Relaxed structures from a DFT study of Al on Ga's site at the threading edge (a-type) dislocation in GaN (P63mc)

They can include metastable forms and reference structures, such as a clean host or a free molecule. Learned potentials proposed many of the starting structures, and made any amorphous part.

Carriers that the clean core traps (340 Ga and 340 N atoms, charge +1, net moment 1 μB), relaxed in r2SCAN:
680
Lattice="27.1075 0 -0.0001 1.6682 27.6389 -0.0003 0 0 10.3674" pbc="T T T"
Ga 19.481 0.196 0
Ga 22.839 0.234 -0.001
Ga 16.119 0.286 0
Ga 26.237 0.38 -0.001
Ga 12.718 0.48 0
Ga 5.941 0.691 -0.001
Ga 9.314 0.665 -0.001
Ga 7.633 3.451 -0.001
Ga 18.455 19.756 0
Ga 26.868 19.942 -0.001
Ga 15.444 19.966 0
Ga 12.344 20.105 -0.001
Ga 21.128 22.334 0.043
Ga 24.716 22.533 0.003
Ga 17.568 22.568 0.004
Ga 19.436 25.137 0.006
Ga 22.846 25.112 0.005
Ga 16.011 25.345 0.002
Ga 26.277 25.283 0.001
Ga 2.574 25.458 -0.001
Ga 12.624 25.531 -0.001
Ga 21.164 19.19 0.125
N 18.022 8.425 1.946
N 21.158 8.379 1.945
N 24.299 8.429 1.945
N 14.925 8.562 1.945
N 27.407 8.573 1.943
N 3.323 8.799 1.935
N 11.907 8.778 1.938
N 6.136 9.197 1.888
N 9.092 9.176 1.891
N 19.625 11.172 1.937
N 22.694 11.17 1.937
N 16.584 11.305 1.939
N 25.741 11.303 1.937
N 1.627 11.537 1.937
N 13.595 11.53 1.938
N 4.562 11.832 1.922
N 10.665 11.819 1.924
N 7.617 11.946 1.919
N 21.158 13.915 1.927
N 18.144 14.03 1.931
N 24.177 14.019 1.93
N 15.176 14.287 1.938
N 27.148 14.281 1.937
N 3.019 14.526 1.934
N 12.201 14.524 1.935
N 6.071 14.663 1.932
N 9.158 14.662 1.932
N 19.676 16.712 1.916
N 22.643 16.695 1.914
N 16.756 17.038 1.937
N 25.563 17.02 1.935
N 1.452 17.245 1.938
N 13.763 17.256 1.94
N 4.511 17.387 1.939
N 7.613 17.436 1.939
N 10.711 17.392 1.94
N 21.167 19.479 1.919
N 18.432 19.777 1.932
N 23.885 19.754 1.928
N 26.882 19.95 1.938
N 15.432 19.976 1.941
N 2.876 20.088 1.943
N 12.34 20.108 1.945
N 6.029 20.167 1.945
N 9.194 20.174 1.946
N 19.481 0.171 1.967
N 22.836 0.204 1.965
N 16.124 0.258 1.967
N 26.234 0.344 1.962
N 12.723 0.449 1.967
N 2.536 0.518 1.963
N 9.316 0.643 1.97
N 5.941 0.669 1.969
N 17.839 2.918 1.961
N 21.153 2.89 1.96
N 24.484 2.948 1.959
N 14.497 3.034 1.963
N 0.751 3.084 1.961
N 11.095 3.233 1.968
N 4.169 3.271 1.967
N 7.635 3.444 1.981
N 19.527 5.624 1.954
N 22.788 5.631 1.954
N 16.262 5.697 1.957
N 26.07 5.716 1.956
N 12.959 5.849 1.963
N 2.289 5.877 1.961
N 9.557 6.122 1.975
N 5.705 6.151 1.973
N 21.132 22.317 2.002
N 17.568 22.539 1.969
N 24.718 22.502 1.967
N 14.191 22.745 1.959
N 28.113 22.697 1.956
N 4.326 22.832 1.954
N 7.613 22.892 1.955
N 10.892 22.863 1.956
N 19.44 25.111 1.976
N 22.843 25.085 1.975
N 26.275 25.247 1.965
N 16.015 25.313 1.967
N 2.572 25.424 1.96
N 12.626 25.506 1.964
N 5.942 25.562 1.961
N 9.282 25.595 1.963
Ga 19.49 2.023 2.591
Ga 16.148 2.108 2.591
Ga 22.827 2.052 2.59
Ga 26.198 2.181 2.591
Ga 12.761 2.294 2.594
Ga 2.494 2.356 2.593
Ga 5.926 2.527 2.597
Ga 9.335 2.502 2.598
Ga 21.157 4.731 2.589
Ga 17.878 4.76 2.59
Ga 24.446 4.787 2.589
Ga 0.661 4.917 2.59
Ga 14.578 4.874 2.59
Ga 4.055 5.106 2.595
Ga 11.204 5.072 2.596
Ga 7.644 5.306 2.635
Ga 16.428 7.534 2.591
Ga 19.576 7.462 2.59
Ga 22.743 7.468 2.59
Ga 25.901 7.551 2.59
Ga 1.903 7.697 2.591
Ga 13.328 7.674 2.592
Ga 4.913 7.906 2.59
Ga 10.317 7.884 2.592
Ga 21.159 10.209 2.59
Ga 18.067 10.258 2.591
Ga 24.255 10.261 2.59
Ga 15.019 10.402 2.591
Ga 27.311 10.411 2.589
Ga 3.197 10.639 2.587
Ga 12.028 10.623 2.588
Ga 6.114 10.987 2.587
Ga 9.112 10.973 2.588
Ga 19.622 12.99 2.588
Ga 22.695 12.989 2.588
Ga 16.588 13.137 2.588
Ga 25.736 13.133 2.587
Ga 1.607 13.38 2.586
Ga 13.613 13.376 2.587
Ga 4.579 13.645 2.588
Ga 10.644 13.636 2.589
Ga 7.614 13.748 2.589
Ga 21.155 15.714 2.584
Ga 18.126 15.846 2.585
Ga 24.192 15.832 2.584
Ga 15.187 16.132 2.587
Ga 27.136 16.124 2.586
Ga 3.021 16.354 2.588
Ga 12.198 16.355 2.589
Ga 6.074 16.484 2.589
Ga 9.151 16.483 2.589
Ga 19.712 18.514 2.573
Ga 22.608 18.492 2.571
Ga 16.857 18.882 2.589
Ga 25.458 18.86 2.587
Ga 1.368 19.08 2.588
Ga 13.843 19.093 2.589
Ga 4.473 19.217 2.588
Ga 10.748 19.223 2.588
Ga 7.613 19.265 2.588
Ga 19.218 21.504 2.58
Ga 23.063 21.47 2.579
Ga 15.805 21.785 2.582
Ga 26.49 21.753 2.58
Ga 2.707 21.912 2.584
Ga 12.504 21.936 2.586
Ga 5.985 21.998 2.586
Ga 9.242 22.006 2.587
Ga 21.138 24.188 2.591
Ga 24.602 24.336 2.588
Ga 17.678 24.377 2.589
Ga 28.021 24.525 2.588
Ga 14.275 24.581 2.589
Ga 4.286 24.666 2.588
Ga 7.617 24.729 2.589
Ga 10.932 24.701 2.589
Ga 22.83 26.949 2.591
Ga 19.457 26.975 2.591
Ga 26.233 27.087 2.59
Ga 16.054 27.159 2.591
Ga 2.535 27.259 2.591
Ga 5.932 27.406 2.591
Ga 9.291 27.443 2.592
Ga 12.652 27.353 2.592
Ga 7.608 8.451 2.716
N 21.158 4.748 4.547
N 17.88 4.776 4.548
N 24.445 4.807 4.546
N 0.658 4.942 4.548
N 16.433 7.532 4.537
N 19.577 7.465 4.537
N 22.742 7.472 4.537
N 25.895 7.551 4.535
N 1.889 7.689 4.53
N 13.341 7.664 4.532
N 4.885 7.885 4.52
N 10.342 7.862 4.523
N 7.606 8.161 4.51
N 18.061 10.247 4.532
N 21.159 10.203 4.531
N 24.26 10.252 4.531
N 15.009 10.384 4.532
N 27.32 10.394 4.53
N 3.208 10.62 4.527
N 12.016 10.601 4.529
N 6.129 10.944 4.505
N 9.096 10.928 4.507
N 19.614 12.977 4.525
N 22.701 12.976 4.524
N 16.571 13.115 4.527
N 25.752 13.113 4.525
N 1.624 13.358 4.529
N 13.596 13.352 4.53
N 4.595 13.62 4.521
N 10.628 13.61 4.523
N 7.614 13.725 4.518
N 21.155 15.694 4.512
N 18.108 15.821 4.516
N 24.21 15.808 4.515
N 15.178 16.11 4.53
N 27.144 16.103 4.529
N 3.031 16.336 4.529
N 12.188 16.334 4.531
N 6.078 16.469 4.528
N 9.147 16.468 4.529
N 22.635 18.442 4.481
N 19.68 18.463 4.484
N 25.449 18.84 4.527
N 16.865 18.861 4.53
N 1.364 19.066 4.535
N 13.847 19.077 4.537
N 4.472 19.21 4.536
N 10.75 19.215 4.537
N 7.613 19.26 4.537
N 2.701 21.923 4.548
N 12.51 21.942 4.549
N 5.984 22.008 4.546
N 9.245 22.015 4.546
N 19.49 2.044 4.555
N 16.145 2.133 4.556
N 22.829 2.077 4.553
N 26.2 2.215 4.552
N 12.756 2.326 4.559
N 2.497 2.392 4.557
N 9.331 2.528 4.568
N 5.928 2.554 4.567
N 14.581 4.894 4.551
N 4.053 5.136 4.559
N 11.204 5.1 4.561
N 7.639 5.322 4.594
N 19.215 21.518 4.567
N 23.066 21.488 4.565
N 15.813 21.791 4.555
N 26.482 21.762 4.553
N 21.137 24.195 4.573
N 17.676 24.406 4.56
N 24.602 24.368 4.558
N 14.274 24.606 4.555
N 28.021 24.555 4.552
N 4.287 24.691 4.551
N 7.618 24.749 4.551
N 10.933 24.721 4.553
N 19.455 26.996 4.562
N 22.83 26.97 4.561
N 26.235 27.121 4.555
N 16.049 27.19 4.558
N 2.538 27.295 4.554
N 5.936 27.435 4.557
N 12.648 27.382 4.559
N 9.29 27.468 4.558
Ga 19.481 0.196 5.184
Ga 22.839 0.234 5.183
Ga 16.119 0.286 5.184
Ga 26.237 0.38 5.183
Ga 12.718 0.48 5.184
Ga 2.539 0.552 5.183
Ga 5.941 0.691 5.183
Ga 9.314 0.665 5.183
Ga 17.839 2.938 5.181
Ga 21.155 2.91 5.181
Ga 24.485 2.973 5.18
Ga 0.75 3.114 5.18
Ga 14.497 3.058 5.181
Ga 4.169 3.303 5.18
Ga 11.094 3.263 5.181
Ga 7.633 3.451 5.183
Ga 19.529 5.633 5.178
Ga 22.787 5.641 5.178
Ga 16.268 5.704 5.177
Ga 26.065 5.727 5.176
Ga 2.281 5.886 5.172
Ga 12.967 5.854 5.174
Ga 9.554 6.136 5.171
Ga 5.707 6.169 5.17
Ga 18.024 8.416 5.18
Ga 21.158 8.374 5.18
Ga 24.298 8.422 5.179
Ga 14.929 8.547 5.181
Ga 27.403 8.559 5.18
Ga 3.313 8.779 5.179
Ga 11.916 8.757 5.181
Ga 6.165 9.147 5.162
Ga 9.061 9.125 5.164
Ga 19.62 11.156 5.181
Ga 22.698 11.155 5.181
Ga 16.574 11.285 5.181
Ga 25.751 11.285 5.18
Ga 1.636 11.515 5.178
Ga 13.585 11.507 5.179
Ga 4.579 11.807 5.175
Ga 10.646 11.793 5.176
Ga 7.616 11.925 5.175
Ga 21.158 13.892 5.181
Ga 18.127 14.004 5.181
Ga 24.192 13.994 5.181
Ga 15.159 14.263 5.179
Ga 27.165 14.259 5.178
Ga 3.036 14.506 5.179
Ga 12.184 14.503 5.18
Ga 9.15 14.649 5.18
Ga 6.077 14.651 5.179
Ga 19.66 16.667 5.181
Ga 22.658 16.652 5.18
Ga 16.743 17.016 5.18
Ga 25.575 17 5.179
Ga 1.461 17.229 5.182
Ga 13.753 17.237 5.182
Ga 4.517 17.378 5.182
Ga 7.613 17.43 5.181
Ga 10.705 17.382 5.182
Ga 23.859 19.734 5.182
Ga 18.455 19.756 5.184
Ga 26.868 19.942 5.182
Ga 15.444 19.966 5.184
Ga 2.871 20.088 5.182
Ga 12.344 20.105 5.183
Ga 6.028 20.171 5.181
Ga 9.196 20.177 5.182
Ga 21.128 22.334 5.227
Ga 24.716 22.533 5.187
Ga 17.568 22.568 5.188
Ga 28.11 22.722 5.181
Ga 14.194 22.766 5.182
Ga 4.325 22.852 5.181
Ga 7.614 22.908 5.181
Ga 10.893 22.879 5.181
Ga 19.436 25.137 5.189
Ga 22.846 25.112 5.189
Ga 16.011 25.345 5.185
Ga 26.277 25.283 5.185
Ga 2.574 25.458 5.183
Ga 12.624 25.531 5.183
Ga 5.944 25.587 5.182
Ga 9.281 25.617 5.182
Ga 21.164 19.19 5.309
N 22.836 0.204 7.149
N 26.234 0.344 7.146
N 2.536 0.518 7.147
N 17.839 2.918 7.145
N 21.153 2.89 7.143
N 24.484 2.948 7.143
N 14.497 3.034 7.147
N 0.751 3.084 7.144
N 19.527 5.624 7.138
N 22.788 5.631 7.138
N 16.262 5.697 7.141
N 26.07 5.716 7.139
N 12.959 5.849 7.146
N 2.289 5.877 7.144
N 18.022 8.425 7.129
N 21.158 8.379 7.129
N 24.299 8.429 7.128
N 14.925 8.562 7.129
N 27.407 8.573 7.127
N 3.323 8.799 7.119
N 11.907 8.778 7.122
N 6.136 9.197 7.072
N 9.092 9.176 7.075
N 19.625 11.172 7.121
N 22.694 11.17 7.12
N 16.584 11.305 7.123
N 25.741 11.303 7.121
N 1.627 11.536 7.12
N 13.595 11.53 7.122
N 4.562 11.832 7.106
N 10.665 11.819 7.108
N 7.617 11.946 7.103
N 21.158 13.915 7.111
N 18.144 14.03 7.115
N 24.177 14.019 7.113
N 15.176 14.287 7.122
N 27.148 14.281 7.12
N 3.019 14.526 7.117
N 12.201 14.524 7.119
N 6.071 14.663 7.116
N 9.158 14.662 7.116
N 19.676 16.712 7.1
N 22.642 16.695 7.098
N 16.756 17.038 7.121
N 25.563 17.019 7.119
N 1.452 17.245 7.122
N 13.763 17.256 7.124
N 4.511 17.387 7.123
N 7.613 17.436 7.123
N 10.711 17.392 7.123
N 21.166 19.479 7.103
N 18.431 19.777 7.116
N 23.886 19.754 7.112
N 26.882 19.95 7.122
N 15.431 19.976 7.124
N 2.876 20.088 7.127
N 12.339 20.108 7.128
N 6.029 20.167 7.129
N 9.194 20.174 7.129
N 14.191 22.745 7.143
N 28.114 22.697 7.14
N 4.326 22.832 7.138
N 7.613 22.892 7.139
N 10.892 22.863 7.14
N 26.275 25.247 7.148
N 2.572 25.424 7.144
N 12.626 25.506 7.148
N 5.942 25.562 7.145
N 9.282 25.595 7.146
N 19.481 0.171 7.15
N 16.124 0.258 7.151
N 12.723 0.449 7.15
N 9.316 0.643 7.154
N 5.941 0.669 7.153
N 11.095 3.233 7.152
N 4.169 3.271 7.15
N 7.635 3.444 7.165
N 9.557 6.122 7.158
N 5.705 6.151 7.157
N 21.132 22.317 7.186
N 17.568 22.539 7.153
N 24.718 22.503 7.151
N 19.44 25.111 7.16
N 22.843 25.085 7.159
N 16.015 25.313 7.151
Ga 19.49 2.023 7.774
Ga 16.148 2.108 7.775
Ga 22.827 2.052 7.774
Ga 26.198 2.181 7.775
Ga 12.761 2.294 7.777
Ga 2.494 2.356 7.777
Ga 5.926 2.527 7.781
Ga 9.335 2.502 7.781
Ga 21.157 4.731 7.773
Ga 17.878 4.76 7.773
Ga 24.446 4.787 7.773
Ga 0.661 4.917 7.773
Ga 14.578 4.874 7.774
Ga 4.055 5.106 7.779
Ga 11.204 5.072 7.78
Ga 7.644 5.306 7.819
Ga 16.428 7.534 7.775
Ga 19.576 7.462 7.774
Ga 22.743 7.468 7.773
Ga 25.901 7.551 7.774
Ga 1.903 7.697 7.774
Ga 13.328 7.674 7.776
Ga 4.913 7.906 7.773
Ga 10.317 7.884 7.775
Ga 21.159 10.209 7.773
Ga 18.067 10.258 7.774
Ga 24.255 10.261 7.774
Ga 15.018 10.402 7.774
Ga 27.311 10.411 7.773
Ga 3.197 10.639 7.77
Ga 12.028 10.623 7.771
Ga 6.114 10.987 7.771
Ga 9.112 10.973 7.772
Ga 19.622 12.99 7.772
Ga 22.695 12.989 7.771
Ga 16.588 13.137 7.772
Ga 25.736 13.133 7.771
Ga 1.607 13.38 7.77
Ga 13.613 13.376 7.77
Ga 4.579 13.645 7.772
Ga 10.644 13.636 7.773
Ga 7.614 13.748 7.772
Ga 21.155 15.714 7.768
Ga 18.126 15.846 7.768
Ga 24.192 15.832 7.768
Ga 15.187 16.132 7.771
Ga 27.136 16.124 7.77
Ga 3.021 16.354 7.772
Ga 12.198 16.355 7.773
Ga 6.074 16.484 7.772
Ga 9.151 16.483 7.773
Ga 19.711 18.514 7.757
Ga 22.607 18.492 7.755
Ga 16.856 18.883 7.773
Ga 25.459 18.86 7.771
Ga 1.369 19.08 7.772
Ga 13.843 19.093 7.773
Ga 4.473 19.217 7.771
Ga 10.748 19.223 7.772
Ga 7.613 19.265 7.771
Ga 19.219 21.504 7.763
Ga 23.064 21.47 7.762
Ga 15.805 21.785 7.766
Ga 26.49 21.753 7.764
Ga 2.707 21.912 7.768
Ga 12.504 21.936 7.769
Ga 5.985 21.998 7.77
Ga 9.242 22.006 7.77
Ga 21.138 24.188 7.774
Ga 24.602 24.336 7.772
Ga 17.678 24.377 7.773
Ga 28.021 24.525 7.771
Ga 14.275 24.581 7.772
Ga 4.286 24.666 7.771
Ga 7.617 24.729 7.772
Ga 10.932 24.701 7.773
Ga 22.83 26.949 7.774
Ga 19.457 26.975 7.775
Ga 26.233 27.087 7.774
Ga 16.054 27.159 7.775
Ga 2.535 27.259 7.774
Ga 5.932 27.406 7.774
Ga 9.291 27.443 7.775
Ga 12.652 27.353 7.775
Ga 7.608 8.451 7.899
N 19.49 2.044 9.738
N 16.145 2.133 9.739
N 22.829 2.077 9.737
N 26.2 2.215 9.736
N 12.757 2.326 9.743
N 2.497 2.392 9.741
N 21.158 4.748 9.73
N 17.88 4.776 9.732
N 24.445 4.807 9.73
N 0.658 4.942 9.732
N 14.581 4.894 9.735
N 4.053 5.136 9.742
N 11.204 5.1 9.744
N 16.433 7.532 9.72
N 19.577 7.465 9.721
N 22.742 7.472 9.72
N 25.895 7.551 9.718
N 1.889 7.689 9.714
N 13.341 7.664 9.716
N 4.885 7.885 9.704
N 10.342 7.862 9.707
N 7.606 8.161 9.693
N 18.061 10.247 9.715
N 21.159 10.203 9.715
N 24.26 10.252 9.715
N 15.009 10.384 9.715
N 27.32 10.394 9.714
N 3.208 10.62 9.71
N 12.016 10.601 9.713
N 6.129 10.944 9.689
N 9.096 10.928 9.691
N 19.614 12.977 9.708
N 22.701 12.976 9.708
N 16.571 13.115 9.711
N 25.752 13.113 9.709
N 1.624 13.358 9.712
N 13.596 13.352 9.714
N 4.595 13.62 9.705
N 10.628 13.61 9.706
N 7.614 13.725 9.702
N 21.155 15.694 9.695
N 18.108 15.821 9.7
N 24.21 15.808 9.698
N 15.178 16.11 9.714
N 27.144 16.103 9.712
N 3.031 16.336 9.713
N 12.188 16.334 9.714
N 6.078 16.469 9.712
N 9.147 16.468 9.712
N 22.635 18.442 9.665
N 19.68 18.464 9.668
N 25.449 18.84 9.711
N 16.865 18.862 9.714
N 1.364 19.066 9.719
N 13.847 19.077 9.721
N 4.472 19.21 9.72
N 10.75 19.215 9.721
N 7.613 19.26 9.72
N 23.066 21.488 9.749
N 15.813 21.791 9.738
N 26.482 21.762 9.736
N 2.701 21.923 9.731
N 12.51 21.942 9.733
N 5.984 22.008 9.729
N 9.245 22.015 9.73
N 17.676 24.406 9.744
N 24.602 24.368 9.742
N 14.274 24.606 9.739
N 28.021 24.555 9.736
N 4.287 24.691 9.735
N 7.618 24.749 9.735
N 10.933 24.721 9.736
N 19.455 26.996 9.746
N 22.83 26.97 9.745
N 26.235 27.121 9.739
N 16.049 27.19 9.742
N 2.538 27.295 9.738
N 5.936 27.435 9.741
N 12.648 27.382 9.743
N 9.29 27.468 9.742
N 9.331 2.528 9.752
N 5.928 2.554 9.751
N 7.639 5.322 9.777
N 19.215 21.518 9.75
N 21.137 24.195 9.757
Ga 6.165 9.147 10.345
Ga 9.061 9.125 10.347
Ga 2.539 0.552 10.366
Ga 17.839 2.938 10.365
Ga 21.155 2.91 10.364
Ga 24.485 2.973 10.363
Ga 0.75 3.114 10.364
Ga 14.497 3.058 10.364
Ga 4.169 3.303 10.364
Ga 11.094 3.263 10.365
Ga 19.529 5.633 10.362
Ga 22.787 5.641 10.361
Ga 16.268 5.704 10.361
Ga 26.065 5.727 10.359
Ga 2.281 5.886 10.356
Ga 12.967 5.854 10.357
Ga 9.554 6.136 10.355
Ga 5.707 6.17 10.354
Ga 18.024 8.416 10.364
Ga 21.158 8.374 10.363
Ga 24.298 8.422 10.363
Ga 14.929 8.547 10.365
Ga 27.403 8.559 10.363
Ga 3.313 8.779 10.363
Ga 11.916 8.757 10.364
Ga 19.62 11.156 10.365
Ga 22.698 11.155 10.365
Ga 16.574 11.285 10.365
Ga 25.751 11.285 10.364
Ga 1.636 11.515 10.361
Ga 13.585 11.507 10.362
Ga 4.579 11.807 10.359
Ga 10.646 11.793 10.36
Ga 7.616 11.925 10.359
Ga 21.158 13.892 10.365
Ga 18.127 14.004 10.365
Ga 24.192 13.994 10.364
Ga 15.159 14.263 10.362
Ga 27.165 14.259 10.361
Ga 3.036 14.506 10.363
Ga 12.184 14.503 10.364
Ga 9.15 14.649 10.363
Ga 6.077 14.651 10.363
Ga 19.66 16.667 10.365
Ga 22.658 16.652 10.364
Ga 16.743 17.016 10.363
Ga 25.575 17 10.362
Ga 1.461 17.228 10.365
Ga 13.753 17.237 10.366
Ga 4.517 17.378 10.365
Ga 7.613 17.43 10.365
Ga 10.705 17.382 10.366
Ga 23.859 19.733 10.365
Ga 2.871 20.088 10.366
Ga 6.028 20.171 10.365
Ga 9.196 20.177 10.366
Ga 28.11 22.722 10.365
Ga 14.194 22.766 10.366
Ga 4.325 22.852 10.364
Ga 7.614 22.908 10.365
Ga 10.893 22.879 10.365
Ga 5.944 25.587 10.365
Ga 9.281 25.617 10.366
